Relaxed structures: LiMgInO3

In LiMgInO3, one O atom in 15 (site 3 of 3) was replaced by N, S or Cl. All runs used one cell of 30 atoms, in which the atoms and the lattice relaxed.

N substituting for O (site 3 of 3) in LiMgInO3 (Imm2), 1 in 15, spin-polarized, relaxed in r2SCAN (VASP):
30
Lattice="4.6362 2.1311 -4.7051 4.6362 2.1311 4.7051 6.1822 -4.2637 0" pbc="T T T"
O 7.741 0.032 -4.644
In 6.181 0.017 -3.079
In 9.265 -0.003 -3.066
O 6.171 2.132 -2.85
O 9.212 -2.133 -2.845
O 4.628 0.01 -1.496
O 7.736 0.001 -1.488
O 10.818 -0.001 -1.519
Mg 7.737 -2.137 -1.355
Mg 4.63 2.125 -1.412
Mg 7.727 2.131 -1.409
Li 6.175 0.016 -0.056
Li 9.31 0.009 -0.05
Li 12.326 -0.011 -0.05
Li 3.091 0 -0.034
O 9.259 -2.165 0.062
O 6.182 -2.132 0.081
O 6.194 2.095 0.055
O 9.26 2.167 0.055
In 7.735 -2.13 1.639
In 4.637 2.113 1.626
In 7.727 2.131 1.625
N 10.818 -0.001 1.714
O 4.647 -0.002 1.855
O 7.788 0 1.861
O 9.264 -2.135 3.217
O 6.19 2.12 3.209
Mg 6.188 0.006 3.293
Mg 9.263 0.004 3.35
Li 4.643 2.115 4.649

N substituting for O (site 3 of 3) in LiMgInO3 (Imm2), 1 in 15, spin-polarized, relaxed in PBEsol (VASP):
30
Lattice="4.6358 2.136 -4.7029 4.6358 2.136 4.7029 6.1817 -4.2732 0" pbc="T T T"
O 7.742 0.034 -4.644
In 6.18 0.007 -3.077
In 9.263 0.002 -3.066
O 9.205 -2.135 -2.859
O 6.166 2.132 -2.859
O 4.625 0.012 -1.498
O 7.738 0.004 -1.488
O 10.817 -0.001 -1.52
Mg 7.73 -2.141 -1.365
Mg 4.63 2.13 -1.414
Mg 7.727 2.136 -1.416
Li 3.091 0 -0.027
Li 6.177 0.012 -0.033
Li 9.306 0.008 -0.029
Li 12.328 -0.01 -0.029
O 9.257 -2.172 0.059
O 6.182 -2.137 0.084
O 6.195 2.097 0.054
O 9.258 2.174 0.054
In 7.736 -2.14 1.637
In 4.637 2.129 1.626
In 7.727 2.136 1.622
N 10.817 -0.001 1.717
O 4.652 0.004 1.844
O 7.794 -0.002 1.844
O 9.261 -2.142 3.215
O 6.193 2.123 3.205
Mg 6.187 0.006 3.289
Mg 9.269 0.003 3.338
Li 4.64 2.123 4.67

S substituting for O (site 3 of 3) in LiMgInO3 (Imm2), 1 in 15, relaxed in r2SCAN (VASP):
30
Lattice="4.677 2.1793 -4.7306 4.677 2.1793 4.7306 6.243 -4.3736 0" pbc="T T T"
In 9.354 -0.056 -3.081
In 6.238 0.218 -3.082
O 9.415 -2.201 -2.824
O 6.253 2.265 -2.791
O 4.676 0.035 -1.509
O 7.819 0.004 -1.49
O 10.918 -0.01 -1.539
Mg 7.889 -2.236 -1.357
Mg 10.927 -2.17 -1.393
Mg 7.796 2.176 -1.376
Li 12.538 -0.072 -0.144
Li 3.119 -0.003 -0.112
Li 6.297 -0.038 -0.071
Li 9.298 0.051 -0.144
O 9.34 -2.308 0.081
O 6.241 -2.19 0.075
O 3.142 -2.071 0.081
O 6.262 2.072 0.078
O 9.331 2.281 0.078
In 7.805 -2.145 1.65
S 10.918 -0.01 1.57
In 4.678 1.955 1.649
In 7.796 2.176 1.655
O 4.663 -0.092 1.94
O 7.744 0 1.906
O 9.339 -2.205 3.24
O 6.24 2.138 3.221
Mg 6.232 -0.03 3.337
Mg 9.27 0.036 3.374
Li 10.862 -2.162 4.66

S substituting for O (site 3 of 3) in LiMgInO3 (Imm2), 1 in 15, relaxed in PBEsol (VASP):
30
Lattice="4.6792 2.1846 -4.7204 4.6792 2.1846 4.7204 6.2457 -4.3839 0" pbc="T T T"
In 9.358 -0.056 -3.077
In 6.239 0.214 -3.071
O 9.417 -2.206 -2.835
O 6.257 2.269 -2.8
O 4.678 0.037 -1.507
O 7.822 0.003 -1.49
O 10.923 -0.01 -1.543
Mg 7.889 -2.244 -1.362
Mg 10.931 -2.17 -1.393
Mg 7.8 2.182 -1.381
Li 12.573 -0.073 -0.123
Li 3.121 -0.003 -0.067
Li 9.273 0.052 -0.123
Li 6.299 -0.034 -0.047
O 9.345 -2.311 0.081
O 6.244 -2.195 0.068
O 3.142 -2.078 0.081
O 6.266 2.078 0.077
O 9.334 2.285 0.077
S 10.923 -0.01 1.546
In 7.809 -2.149 1.643
In 4.682 1.965 1.649
In 7.8 2.182 1.655
O 4.664 -0.091 1.92
O 7.75 0.001 1.886
O 9.345 -2.208 3.23
O 6.243 2.142 3.214
Mg 6.236 -0.035 3.327
Mg 9.278 0.038 3.359
Li 10.868 -2.171 4.673

Cl substituting for O (site 3 of 3) in LiMgInO3 (Imm2), 1 in 15, relaxed in r2SCAN (VASP):
30
Lattice="4.686 2.2 -4.7692 4.686 2.2 4.7692 6.2549 -4.415 0" pbc="T T T"
O 7.797 0.072 -4.68
In 9.374 -0.083 -3.1
In 6.239 0.316 -3.125
O 9.389 -2.231 -2.816
O 6.269 2.349 -2.769
O 4.709 -0.003 -1.519
O 7.795 -0.049 -1.51
O 10.939 -0.011 -1.504
Mg 10.944 -2.162 -1.395
Mg 7.811 2.197 -1.368
Mg 7.932 -2.252 -1.32
Li 6.297 -0.071 -0.162
Li 12.587 -0.095 -0.18
Li 9.291 0.074 -0.18
Li 3.125 -0.003 -0.126
O 6.253 -2.211 0.024
O 9.395 -2.293 0.09
O 6.266 2.15 0.078
O 9.357 2.243 0.078
Cl 10.939 -0.011 1.576
In 4.698 1.878 1.645
In 7.818 -2.138 1.669
In 7.811 2.197 1.679
O 4.668 -0.155 2
O 7.802 0.01 1.953
O 6.228 2.197 3.25
O 9.397 -2.172 3.259
Mg 6.248 -0.06 3.374
Mg 9.259 0.031 3.449
Li 10.895 -2.15 4.607

Cl substituting for O (site 3 of 3) in LiMgInO3 (Imm2), 1 in 15, relaxed in PBEsol (VASP):
30
Lattice="4.6873 2.206 -4.7501 4.6873 2.206 4.7501 6.2583 -4.4306 0" pbc="T T T"
O 7.797 0.064 -4.66
In 9.376 -0.084 -3.089
In 6.239 0.307 -3.106
O 9.39 -2.24 -2.828
O 6.27 2.352 -2.783
O 7.792 -0.051 -1.51
O 4.71 -0.005 -1.514
O 10.943 -0.013 -1.507
Mg 10.948 -2.164 -1.396
Mg 7.814 2.202 -1.374
Mg 7.932 -2.264 -1.324
Li 12.629 -0.093 -0.153
Li 9.257 0.067 -0.153
Li 6.291 -0.074 -0.121
Li 3.127 -0.004 -0.094
O 6.256 -2.219 0.021
O 9.402 -2.296 0.09
O 6.266 2.16 0.078
O 9.361 2.244 0.078
Cl 10.943 -0.013 1.552
In 4.701 1.891 1.644
In 7.822 -2.148 1.661
In 7.814 2.202 1.674
O 7.809 0.008 1.922
O 4.671 -0.153 1.968
O 9.407 -2.181 3.24
O 6.23 2.203 3.236
Mg 6.25 -0.068 3.354
Mg 9.267 0.031 3.427
Li 10.908 -2.158 4.629
